Relaxed structures from a DFT study of these cases:
- an O vacancy near the interface of amorphous HfO2 on amorphous InGaZnO4
- an O vacancy with added 2 F near the interface of amorphous HfO2 on amorphous InGaZnO4

They can include metastable forms and reference structures, such as a clean host or a free molecule. Learned potentials proposed many of the starting structures, and made any amorphous part.

A periodic cell (F2Ga20Hf40In20O159Zn20), relaxed in r2SCAN:
261
Lattice="11 0 0 0 11 0 0 0 26.3517" pbc="T T T"
O 7.879 1.046 0.019
O 6.069 8.4 0.077
In 1.726 9.338 0.216
O 5.187 0.082 0.446
O 4.382 5.723 0.429
Ga 0.87 4.358 0.715
O 3.438 8.279 0.659
In 9.502 2.193 0.883
O 10.384 5.625 0.885
Zn 5.24 2.029 0.984
O 0.211 7.992 1.103
O 7.628 9.79 1.513
Zn 6.992 7.524 1.59
O 7.183 5.444 1.703
In 4.839 9.574 1.813
O 0.744 10.313 1.832
In 1.879 1.055 1.917
In 9.696 9.591 1.857
O 0.775 2.866 1.986
O 1.852 5.385 1.972
Zn 7.27 0.6 2.059
O 3.669 2.151 2.183
Ga 8.998 5.53 2.236
In 3.65 6.602 2.223
O 6.658 2.431 2.303
O 8.801 7.48 2.293
Ga 0.651 6.782 2.446
O 9.262 0.867 2.638
O 9.237 3.677 2.639
O 5.372 7.761 2.775
O 3.2 10.449 2.819
Zn 2.947 3.775 2.874
Zn 6.216 4.197 2.918
O 1.984 7.835 3.112
O 4.515 4.864 3.438
O 5.85 10.867 3.384
O 10.471 5.946 3.632
Ga 1.61 9.617 3.569
Zn 4.228 0.935 3.706
Zn 8.173 2.441 3.841
In 0.11 3.86 3.796
O 10.352 9.3 3.915
O 1.231 0.613 4.093
O 7.697 5.992 4.52
In 9.151 7.608 4.523
In 10.201 0.376 4.607
O 2.006 4.004 4.57
In 5.815 7.191 4.75
Ga 6.842 10.382 4.828
O 3.694 6.806 4.904
O 6.774 3.282 4.976
O 7.317 8.659 4.961
O 8.174 0.676 5.219
O 10.208 2.624 5.184
O 3.745 1.722 5.384
O 2.085 9.421 5.423
In 3.679 4.788 5.53
Ga 7.29 4.803 5.87
Zn 5.438 2.153 6.049
In 2.038 0.592 6.088
Ga 3.019 7.988 6.093
O 5.973 0.071 6.315
O 5.663 5.596 6.287
O 9.938 7.495 6.481
O 10.972 10.714 6.496
O 4.78 8.438 6.686
Zn 0.412 8.772 6.783
Ga 10.656 3.019 6.938
Ga 7.742 0.941 7.088
O 0.093 4.738 7.396
O 8.361 4.864 7.373
O 1.859 7.394 7.373
O 3.321 4.429 7.544
Ga 4.891 10.105 7.464
O 1.022 1.885 7.593
Ga 9.785 6.073 7.595
O 6.489 2.248 7.655
Zn 5.584 6.933 7.721
O 3.152 10.688 7.706
O 9.219 2.127 7.755
Zn 1.774 5.556 8.041
O 8.468 10.546 8.048
In 10.402 0.346 8.452
O 7.207 7.224 8.683
O 0.61 9.482 8.82
In 7.82 3.426 8.893
O 5.773 10.383 9.024
Zn 2.089 2.109 9.14
O 4.545 6.353 9.222
Ga 2.4 9.91 9.248
Ga 4.205 4.458 9.256
O 10.326 6.612 9.336
In 7.58 9.138 9.262
Zn 5.508 1.325 9.439
O 3.963 2.594 9.54
O 3.715 8.846 9.949
O 6.107 4.397 10.033
O 2.4 5.322 10.028
Ga 10.919 8.282 10.075
O 7.215 1.855 10.191
O 2.189 0.347 10.316
O 10.104 0.91 10.418
Ga 3.21 7.078 10.46
O 8.953 3.936 10.598
In 6.348 6.536 10.598
O 9.314 9.043 10.592
Ga 9.657 5.641 10.803
O 1.404 2.596 10.919
O 1.484 7.868 11.011
O 6.509 8.747 11.085
Ga 4.941 9.779 11.114
O 5.077 0.614 11.343
In 8.302 0.577 11.343
Ga 1.713 4.274 11.503
O 8.231 6.489 11.484
Zn 0.639 0.51 11.578
In 3.4 1.779 11.602
Zn 6.736 3.299 11.593
O 4.548 6.68 11.816
O 0.02 4.959 11.856
O 3.517 3.918 12.057
In 9.766 3.138 12.437
In 8.634 8.345 12.527
O 0.295 9.868 12.573
O 7.793 2.187 12.848
O 4.254 9.341 12.804
Ga 1.13 8.255 12.88
Ga 3.903 5.422 12.976
O 10.598 7.19 13.027
O 8.059 10.5 13.03
O 10.695 1.473 13.214
F 5.984 4.369 13.154
O 2.613 0.966 13.348
O 2.274 6.5 13.368
O 1.328 3.81 13.61
Zn 5.582 8.314 13.628
O 7.231 7.581 13.801
Zn 10.11 10.546 13.984
O 9.646 4.38 14.095
Hf 0.292 5.585 14.057
Zn 3.295 10.287 14.118
Hf 1.326 2.03 14.458
Hf 7.266 0.999 14.588
F 9.528 8.736 14.639
O 1.877 8.708 14.657
O 4.317 5.519 14.777
O 5.544 2.282 15.091
Zn 8.38 7.101 15.239
Hf 3.068 7.145 15.328
Hf 5.778 4.272 15.355
O 4.759 8.235 15.45
O 8.677 10.965 15.483
O 0.43 0.182 15.556
O 8.28 2.434 15.701
O 7.418 5.27 15.657
O 5.892 10.84 15.679
O 1.592 5.716 15.791
O 10.098 6.139 15.823
O 2.753 2.521 15.892
O 0.04 2.692 15.991
O 3.155 10.72 16.01
Hf 9.197 4.232 16.139
Hf 4.415 1.234 16.516
Hf 9.806 1.141 16.578
Hf 1.338 9.706 16.627
O 7.581 7.881 16.855
Hf 5.939 9.151 16.955
O 2.412 7.847 17.155
O 10.78 8.311 17.207
O 5.415 4.335 17.306
Hf 0.562 6.448 17.417
Hf 1.668 3.299 17.488
O 10.846 4.407 17.556
O 5.797 1.526 17.993
O 8.315 4.683 17.959
O 5.163 7.535 18.024
O 10.056 10.643 17.951
Hf 6.739 6.08 18.166
Hf 8.982 8.766 18.214
O 9.268 2.111 18.306
O 3.384 2.278 18.289
O 7.363 10.036 18.309
O 4.779 10.106 18.431
O 2.004 10.308 18.355
O 2.067 5.134 18.516
O 0.894 1.996 18.76
Hf 3.5 8.528 19.022
Hf 5.166 3.242 19.127
O 8.066 7.186 19.23
Hf 9.806 3.917 19.284
O 10.57 6.106 19.308
Hf 6.231 0.279 19.669
Hf 9.795 0.651 19.694
Hf 2.517 0.838 19.703
O 5.798 5.283 19.709
O 1.637 7.778 19.675
O 9.956 8.794 20.012
O 6.789 2.5 20.146
O 4.513 1.283 20.363
Hf 1.404 5.791 20.353
O 8.597 4.844 20.547
O 8.145 0.068 20.643
O 2.957 9.935 20.596
O 0.508 0.193 20.669
O 0.424 4.093 20.731
O 4.241 7.623 20.663
O 9.63 2.351 20.838
O 4.124 3.843 20.78
Hf 9.259 6.754 20.924
Hf 0.766 9.116 21.048
O 2.246 2.023 21.393
O 5.974 9.985 21.409
Hf 4.673 5.725 21.59
Hf 7.529 3.546 21.706
O 0.181 7.035 21.754
O 7.861 7.863 21.838
Hf 0.381 2.361 21.914
O 2.553 5.943 21.98
Hf 4.115 2.346 22.308
O 6.52 5.215 22.282
Hf 4.169 9.232 22.251
Hf 7.885 9.811 22.326
O 10.065 9.576 22.534
O 2.08 8.698 22.593
O 4.005 0.228 22.825
O 6.156 2.422 22.845
O 8.974 5.728 22.875
O 5.091 7.409 23.084
O 4.158 4.298 23.201
O 8.677 2.982 23.285
O 0.576 0.878 23.449
Hf 1.527 6.969 23.449
O 0.411 3.478 23.547
Hf 7.243 6.753 23.553
O 8.503 0.177 23.915
O 7.271 8.811 24.068
O 3.25 2.134 24.28
Hf 10.366 10.461 24.348
Hf 9.659 4.481 24.384
O 6.106 0.331 24.547
O 3.953 9.275 24.5
Hf 7.283 2.03 24.579
O 0.093 6.057 24.617
O 2.953 6.336 24.689
Hf 4.111 0.256 24.854
O 5.891 5.85 24.875
O 0.598 8.665 24.864
Hf 1.191 2.075 25.02
Hf 3.994 4.359 25.169
O 8.479 6.354 25.274
Hf 4.572 7.423 25.319
O 5.561 3.065 25.706
O 8.229 3.618 25.661
Hf 7.246 10.04 25.766
O 10.773 0.821 25.913
O 10.733 3.361 25.928
Hf 10.143 7.319 25.862
O 9.281 9.288 25.868
O 2.257 3.701 26.006
O 2.37 0.411 26.1
Zn 6.838 4.862 26.257

A periodic cell (F2Ga20Hf40In20O159Zn20), relaxed in r2SCAN:
261
Lattice="11 0 0 0 11 0 0 0 26.3517" pbc="T T T"
O 7.893 1.044 0.037
O 6.074 8.399 0.09
In 1.743 9.326 0.225
O 5.212 0.066 0.453
O 4.382 5.717 0.462
Ga 0.857 4.366 0.716
O 3.446 8.269 0.693
O 10.365 5.609 0.848
In 9.512 2.181 0.906
Zn 5.275 2.011 0.997
O 0.228 7.978 1.119
O 7.648 9.777 1.528
Zn 7.018 7.531 1.588
O 7.199 5.448 1.711
In 4.854 9.564 1.825
O 0.766 10.297 1.847
In 1.89 1.048 1.913
In 9.716 9.594 1.876
O 0.799 2.87 1.986
O 1.854 5.4 1.958
Zn 7.305 0.589 2.075
O 3.684 2.133 2.153
Ga 9.017 5.521 2.22
O 6.695 2.409 2.316
In 3.672 6.585 2.278
O 8.825 7.473 2.289
Ga 0.68 6.792 2.469
O 9.256 3.671 2.619
O 9.294 0.845 2.657
Zn 2.933 3.759 2.807
O 5.408 7.752 2.772
O 3.227 10.454 2.83
Zn 6.268 4.17 2.908
O 2.003 7.84 3.143
O 4.546 4.773 3.395
O 5.875 10.858 3.369
O 10.486 5.936 3.619
Ga 1.636 9.63 3.566
Zn 4.27 0.956 3.689
In 0.117 3.851 3.797
Zn 8.246 2.429 3.877
O 10.379 9.287 3.94
O 1.257 0.631 4.083
O 2.016 3.992 4.519
O 7.734 5.945 4.529
In 9.174 7.581 4.512
In 10.247 0.353 4.643
In 5.862 7.159 4.731
O 3.742 6.725 4.785
Ga 6.887 10.355 4.792
O 7.353 8.633 4.943
O 6.821 3.226 5.007
O 10.124 2.616 5.135
O 8.228 0.617 5.243
O 3.808 1.795 5.35
In 3.744 4.686 5.45
O 2.095 9.412 5.409
Ga 7.31 4.759 5.882
Ga 3.021 7.915 5.945
Zn 5.526 2.077 6.049
In 2.09 0.656 6.063
O 5.997 0.044 6.248
O 5.686 5.567 6.262
O 9.907 7.484 6.482
O 0.053 10.786 6.548
O 4.79 8.375 6.57
Zn 0.425 8.761 6.686
Ga 10.636 2.985 6.882
Ga 7.848 0.86 7.109
O 0.066 4.733 7.21
O 1.878 7.273 7.193
O 1.157 2.082 7.397
O 8.326 4.789 7.42
Ga 4.934 10.032 7.363
O 3.382 4.369 7.458
Ga 9.749 6.007 7.525
O 3.239 10.7 7.627
O 6.544 2.11 7.712
Zn 5.625 6.932 7.662
O 9.281 2.09 7.826
Zn 1.778 5.453 7.828
O 8.612 10.509 8.074
In 10.533 0.308 8.603
O 7.193 7.222 8.71
O 0.63 9.228 8.655
O 5.875 10.281 8.878
Zn 2.151 2.227 8.999
In 7.799 3.305 8.961
Ga 4.265 4.483 9.148
O 4.529 6.359 9.126
Ga 2.354 9.936 9.089
In 7.633 9.139 9.248
Zn 5.455 1.191 9.343
O 10.238 6.413 9.297
O 3.997 2.666 9.5
O 1.515 0.43 9.669
O 2.31 5.337 9.84
Ga 10.935 8.071 9.888
O 3.589 8.855 9.894
O 6.149 4.431 10.001
Ga 3.135 7.055 10.282
O 6.991 1.808 10.396
O 9.403 8.877 10.48
O 9.957 0.965 10.558
In 6.302 6.561 10.564
O 8.869 3.848 10.73
O 4.401 0.401 10.832
Ga 9.542 5.565 10.798
O 1.511 2.642 10.896
O 1.406 7.724 10.954
O 6.521 8.843 11.115
Ga 4.809 9.657 11.168
Ga 1.657 4.403 11.371
In 8.166 0.555 11.531
Zn 0.691 0.728 11.45
In 3.543 2.08 11.581
O 8.153 6.418 11.583
Zn 6.854 3.377 11.677
O 4.477 6.786 11.671
O 3.477 4.177 11.926
O 10.989 5.082 11.87
In 8.664 8.319 12.417
In 9.831 3.075 12.534
O 1.195 10.15 12.624
Ga 1.301 8.309 12.779
Ga 3.816 5.642 12.923
O 4.151 9.326 12.873
O 7.941 2.168 12.966
O 8.907 10.323 12.966
F 6.343 0.105 13.085
F 5.893 4.24 13.179
O 10.609 7.553 13.229
O 0.093 1.613 13.261
O 3.045 1.383 13.441
O 2.243 6.702 13.358
O 1.455 4.085 13.644
Zn 10.601 10.664 13.718
Zn 5.654 8.743 13.842
O 7.339 7.985 13.937
Zn 2.977 10.466 13.908
O 9.775 4.38 14.141
Hf 0.257 5.765 14.078
Hf 1.658 2.361 14.491
Hf 7.134 1.039 14.732
O 4.257 5.659 14.702
O 1.901 8.783 14.788
O 5.597 2.345 15.263
Zn 8.21 7.082 15.305
Hf 5.564 4.33 15.427
Hf 3.072 7.277 15.393
O 7.296 5.233 15.494
O 4.79 8.297 15.562
O 0.04 10.769 15.557
O 8.456 2.437 15.663
O 1.511 5.885 15.747
O 8.344 10.89 15.727
O 9.964 6.247 15.792
O 5.685 10.88 15.812
O 2.837 0.071 15.9
O 3.023 2.945 15.965
O 0.432 2.306 16.137
Hf 9.043 4.312 16.106
Hf 9.745 1.029 16.554
Hf 4.341 1.283 16.596
Hf 1.324 9.721 16.645
O 7.555 7.888 16.94
Hf 5.933 9.23 17.069
O 2.402 7.884 17.237
O 10.726 8.322 17.251
O 5.383 4.448 17.393
O 10.776 4.372 17.397
Hf 0.485 6.459 17.41
Hf 1.648 3.269 17.574
O 8.238 4.769 17.919
O 5.769 1.582 18.068
O 5.136 7.607 18.123
O 9.976 10.656 18.06
O 9.28 2.144 18.282
O 3.316 2.216 18.347
Hf 6.663 6.157 18.3
Hf 8.96 8.792 18.297
O 7.312 10.04 18.438
O 1.984 10.367 18.393
O 1.968 5.146 18.503
O 4.71 10.181 18.465
O 0.838 2.104 18.995
Hf 3.451 8.586 19.087
Hf 5.143 3.27 19.198
Hf 9.782 3.956 19.244
O 10.524 6.088 19.27
O 8.008 7.235 19.323
Hf 6.222 0.333 19.748
Hf 9.788 0.757 19.73
O 1.6 7.809 19.73
Hf 2.473 0.849 19.793
O 5.725 5.328 19.803
O 9.937 8.733 20.077
O 6.765 2.557 20.207
O 4.492 1.316 20.432
Hf 1.378 5.829 20.372
O 8.524 4.867 20.472
O 8.155 0.12 20.701
O 0.467 0.199 20.724
O 4.203 7.658 20.723
O 2.929 9.962 20.66
O 4.062 3.857 20.815
O 0.352 4.174 20.777
O 9.565 2.453 20.865
Hf 9.241 6.735 20.948
Hf 0.715 9.134 21.116
O 5.974 9.998 21.447
O 2.224 2.044 21.493
Hf 4.647 5.741 21.647
Hf 7.593 3.582 21.763
O 0.158 7.014 21.781
Hf 0.355 2.434 21.939
O 7.887 7.853 21.902
O 2.53 5.938 21.997
O 6.502 5.222 22.316
Hf 4.154 9.236 22.297
Hf 4.115 2.364 22.353
Hf 7.886 9.815 22.357
O 2.065 8.693 22.631
O 10.075 9.564 22.576
O 4.002 0.237 22.861
O 6.176 2.458 22.877
O 8.933 5.618 22.853
O 5.082 7.41 23.122
O 4.15 4.31 23.238
O 8.721 2.939 23.339
O 0.534 0.914 23.471
Hf 1.521 6.959 23.472
O 0.439 3.517 23.578
Hf 7.228 6.744 23.579
O 8.503 0.161 23.944
O 7.249 8.818 24.088
O 3.267 2.143 24.329
Hf 9.655 4.484 24.428
Hf 10.367 10.47 24.383
O 3.945 9.276 24.535
O 6.112 0.343 24.559
Hf 7.291 2.036 24.602
O 0.075 6.068 24.621
O 2.945 6.336 24.718
Hf 4.12 0.259 24.883
O 5.883 5.852 24.908
O 0.598 8.666 24.89
Hf 1.195 2.072 25.034
Hf 3.988 4.358 25.205
O 8.488 6.37 25.249
Hf 4.566 7.42 25.357
O 5.567 3.074 25.737
O 8.217 3.633 25.687
Hf 7.244 10.043 25.78
O 10.728 3.335 25.938
Hf 10.144 7.33 25.878
O 9.282 9.288 25.888
O 10.795 0.805 25.954
O 2.246 3.711 26.021
O 2.377 0.401 26.114
Zn 6.803 4.84 26.286

A periodic cell (F2Ga20Hf40In20O159Zn20), relaxed in r2SCAN:
261
Lattice="11 0 0 0 11 0 0 0 26.3517" pbc="T T T"
O 7.917 1.051 0.059
O 6.084 8.393 0.103
In 1.757 9.308 0.24
O 4.401 5.709 0.446
O 5.227 0.073 0.458
Ga 0.876 4.349 0.714
O 3.466 8.258 0.68
In 9.572 2.15 0.915
O 10.376 5.585 0.851
Zn 5.268 2.017 1
O 0.238 7.95 1.122
O 7.649 9.776 1.531
Zn 7.003 7.486 1.589
O 7.202 5.415 1.695
In 4.875 9.556 1.818
O 0.763 10.287 1.84
In 1.894 1.04 1.892
In 9.716 9.556 1.862
O 0.77 2.846 1.977
O 1.858 5.377 1.975
Zn 7.301 0.593 2.068
O 3.673 2.143 2.163
Ga 9.019 5.502 2.215
In 3.673 6.584 2.241
O 8.811 7.448 2.289
O 6.66 2.404 2.354
Ga 0.684 6.777 2.486
O 9.296 0.829 2.639
O 9.245 3.652 2.637
O 5.399 7.739 2.782
O 3.225 10.449 2.797
Zn 2.949 3.759 2.859
Zn 6.241 4.186 2.921
O 2.011 7.834 3.138
O 4.53 4.822 3.43
O 5.86 10.849 3.372
O 10.479 5.923 3.625
Ga 1.649 9.628 3.561
Zn 4.252 0.938 3.686
In 0.113 3.836 3.797
Zn 8.189 2.433 3.874
O 10.357 9.268 3.92
O 1.242 0.619 4.075
O 7.694 5.968 4.537
In 9.148 7.584 4.513
In 10.21 0.352 4.587
O 2.006 3.997 4.553
In 5.831 7.18 4.759
Ga 6.86 10.37 4.809
O 3.715 6.773 4.856
O 6.782 3.264 5.01
O 7.328 8.648 4.967
O 8.18 0.669 5.207
O 10.176 2.606 5.167
O 3.748 1.761 5.346
O 2.146 9.451 5.401
In 3.698 4.756 5.5
Ga 7.28 4.788 5.894
Zn 5.442 2.142 6.035
Ga 3.02 7.965 6.021
In 2.055 0.624 6.066
O 5.957 0.074 6.267
O 5.655 5.585 6.301
O 9.905 7.482 6.479
O 0.005 10.691 6.454
O 4.776 8.402 6.656
Zn 0.411 8.742 6.735
Ga 10.604 3.002 6.927
Ga 7.721 0.927 7.08
O 0.056 4.727 7.334
O 1.828 7.355 7.254
O 8.327 4.833 7.409
Ga 4.892 10.08 7.408
O 3.313 4.445 7.513
O 1.002 1.9 7.558
Ga 9.746 6.048 7.578
O 9.168 2.114 7.745
O 6.438 2.211 7.691
Zn 5.582 6.925 7.731
O 3.188 10.747 7.687
Zn 1.738 5.543 7.936
O 8.471 10.503 7.971
In 10.404 0.302 8.38
O 7.21 7.159 8.713
O 0.637 9.431 8.749
O 5.816 10.3 8.939
In 7.791 3.405 8.958
Zn 2.007 2.184 9.155
Ga 4.176 4.502 9.222
O 4.527 6.367 9.241
In 7.572 9.11 9.207
Ga 2.379 10.011 9.21
Zn 5.423 1.323 9.341
O 10.306 6.582 9.309
O 3.881 2.708 9.6
O 3.604 8.836 9.894
O 2.316 5.424 9.955
Ga 10.94 8.254 9.999
O 6.086 4.407 10.124
O 2.007 0.434 10.232
O 7.086 1.869 10.233
O 10.094 0.861 10.3
O 9.087 3.925 10.537
Ga 3.128 7.111 10.465
O 9.307 8.935 10.471
In 6.29 6.525 10.612
Ga 9.599 5.664 10.767
O 4.692 0.517 10.944
O 1.312 2.72 10.91
O 6.435 8.689 11.048
Ga 4.87 9.732 11.023
O 1.385 7.889 11.111
In 8.355 0.721 11.315
Ga 1.596 4.421 11.387
Zn 0.578 0.554 11.548
O 8.172 6.412 11.634
In 3.342 1.879 11.666
Zn 6.546 3.209 11.687
O 4.443 6.721 11.844
O 10.997 5.208 11.922
O 3.273 4.03 12.2
In 8.639 8.434 12.422
In 9.772 3.322 12.543
O 0.112 9.946 12.602
O 7.922 2.252 12.825
O 4.224 9.47 12.776
O 8.108 10.431 12.839
F 5.439 1.947 12.917
Ga 0.992 8.379 12.954
O 10.635 1.535 13.053
Ga 3.73 5.54 13.054
F 6.232 4.607 13.307
O 2.437 1.085 13.369
O 2.132 6.588 13.443
O 10.411 7.442 13.357
Zn 5.57 8.414 13.513
O 0.899 3.853 13.81
O 7.267 7.807 13.838
Zn 9.857 10.85 13.819
Zn 7.808 6.037 13.944
O 9.268 4.764 14.003
Zn 3.194 10.396 14.081
Hf 0.221 5.728 14.183
Hf 6.821 1.401 14.519
Hf 1.096 2.028 14.552
O 1.811 8.812 14.672
O 4.284 5.613 14.801
O 8.424 0.349 15.24
O 5.031 2.397 15.316
O 4.732 8.333 15.342
Hf 3.013 7.266 15.359
O 0.293 0.229 15.488
O 7.474 3 15.501
Hf 5.714 4.303 15.518
O 10.279 2.642 15.672
O 5.793 10.98 15.723
O 1.632 5.806 15.831
O 7.234 5.576 15.886
O 10.152 6.012 15.955
O 3.055 10.758 15.988
O 2.343 2.491 16.092
Hf 9.057 4.298 16.161
Hf 9.657 0.998 16.593
Hf 4.3 1.192 16.704
Hf 1.258 9.823 16.735
Hf 5.858 9.155 16.787
O 7.541 8.186 16.928
O 10.774 8.279 17.14
O 2.394 7.978 17.179
O 5.337 4.428 17.42
Hf 0.558 6.431 17.441
O 10.939 4.24 17.548
Hf 1.812 3.398 17.779
O 5.111 7.535 17.921
O 10.48 10.621 17.857
O 8.315 4.614 17.991
O 5.835 1.557 18.074
Hf 6.741 6.174 18.082
Hf 9.048 8.782 18.182
O 9.244 1.998 18.291
O 3.471 2.311 18.41
O 2.219 10.402 18.367
O 5.016 10.081 18.458
O 7.977 10.495 18.499
O 2.133 5.285 18.592
O 0.968 2.066 18.929
Hf 3.522 8.582 19.03
Hf 5.276 3.3 19.193
O 8.131 7.207 19.186
Hf 9.847 3.79 19.26
O 10.575 6.112 19.281
Hf 9.697 0.47 19.684
O 5.862 5.362 19.708
O 1.636 7.86 19.717
Hf 6.319 0.353 19.762
Hf 2.556 0.857 19.82
O 9.954 9.002 20.013
O 6.867 2.539 20.211
Hf 1.379 5.857 20.409
O 4.584 1.292 20.453
O 8.652 4.782 20.513
O 4.257 7.641 20.647
O 3.017 9.963 20.638
O 0.52 0.191 20.688
O 0.437 4.109 20.736
O 9.69 2.26 20.762
O 4.18 3.863 20.804
O 8.125 0.193 20.921
Hf 9.246 6.672 20.903
Hf 0.754 9.156 21.107
O 6.005 9.936 21.433
O 2.29 2.044 21.485
Hf 4.701 5.758 21.574
Hf 7.608 3.577 21.778
O 0.141 7.044 21.757
Hf 0.384 2.321 21.89
O 7.926 7.823 21.866
O 2.567 5.97 21.998
O 6.527 5.218 22.283
Hf 4.208 9.237 22.27
Hf 4.169 2.37 22.358
Hf 7.91 9.779 22.389
O 2.093 8.705 22.618
O 10.094 9.55 22.591
O 8.946 5.59 22.848
O 4.046 0.234 22.86
O 6.21 2.458 22.901
O 5.108 7.393 23.082
O 4.172 4.316 23.222
O 8.784 2.877 23.279
O 0.592 0.854 23.457
O 0.448 3.447 23.539
Hf 1.552 6.978 23.478
Hf 7.258 6.724 23.569
O 8.533 0.121 24.006
O 7.264 8.776 24.106
O 3.302 2.141 24.328
Hf 9.703 4.438 24.379
Hf 10.411 10.437 24.392
O 3.99 9.265 24.518
O 6.145 0.322 24.564
Hf 7.355 1.992 24.584
O 0.103 6.04 24.596
O 2.961 6.35 24.719
Hf 4.148 0.245 24.881
O 5.907 5.845 24.891
O 0.63 8.638 24.893
Hf 1.222 2.068 25.006
Hf 4.011 4.346 25.188
O 8.509 6.366 25.241
Hf 4.598 7.415 25.334
O 8.235 3.627 25.608
O 5.584 3.077 25.749
Hf 7.278 10.028 25.791
O 10.828 0.8 25.94
O 10.749 3.325 25.924
Hf 10.167 7.288 25.872
O 9.314 9.26 25.906
O 2.261 3.705 26.01
O 2.4 0.38 26.105
Zn 6.82 4.802 26.264
